Relaxed point defects in NaYIrO4 (Pnma)

Each is one defect in a periodic cell, named by the atoms that it adds and removes. Nearby atoms may have rearranged, and its site needn't be the most stable one. Unless it was free, the lattice is the bulk crystal's, which may come from another functional.

One O vacancy (Ir8Na8O31Y8, net moment 0.2 μB), relaxed in r2SCAN:
55
Lattice="5.6073 -6.4089 0 5.6073 6.4089 0 11.2147 0 9.4742" pbc="T T T"
O 6.836 -4.807 0.373
O 6.821 -1.691 0.424
O 6.82 1.602 0.395
O 6.821 4.895 0.424
Y 8.788 -4.807 1.556
Y 8.823 1.602 1.581
O 4.871 0.188 1.849
O 4.871 3.016 1.849
O 10.49 0.144 1.856
O 10.49 3.061 1.856
Na 8.961 -1.616 1.977
Na 8.961 4.82 1.977
Na 6.157 -1.593 2.704
Na 11.764 -1.612 2.704
O 7.682 -3.352 2.868
O 7.669 0.144 2.857
O 13.289 0.147 2.868
O 7.669 3.06 2.857
Y 6.001 1.602 3.201
Y 11.618 1.602 3.181
O 9.603 -4.807 4.339
O 9.6 -1.612 4.308
O 9.604 1.602 4.308
O 9.6 4.816 4.308
Ir 14.012 -3.198 4.734
Ir 8.404 -0.006 4.734
Ir 14.005 0.001 4.744
Ir 14.005 3.203 4.744
O 12.82 -4.807 5.171
O 12.811 -1.603 5.151
O 12.799 1.602 5.168
O 12.811 4.808 5.151
Y 10.798 -1.634 6.311
Y 16.406 -1.57 6.311
O 14.748 -3.047 6.604
O 9.14 -0.157 6.604
O 14.728 -0.116 6.623
O 14.728 3.32 6.623
Na 10.642 1.602 6.703
Na 16.278 1.602 6.72
Na 13.38 1.602 7.423
Na 13.501 -4.807 7.456
O 11.952 -3.099 7.611
O 17.522 -3.053 7.593
O 11.915 -0.151 7.593
O 17.559 -0.105 7.611
Y 13.614 -1.593 7.932
Y 13.614 4.797 7.932
O 15.6 -4.807 9.04
O 15.622 -1.536 9.051
O 15.622 4.741 9.051
Ir 16.815 -3.19 9.46
Ir 16.802 0.121 9.455
Ir 16.802 3.083 9.455
Ir 16.815 6.394 9.46
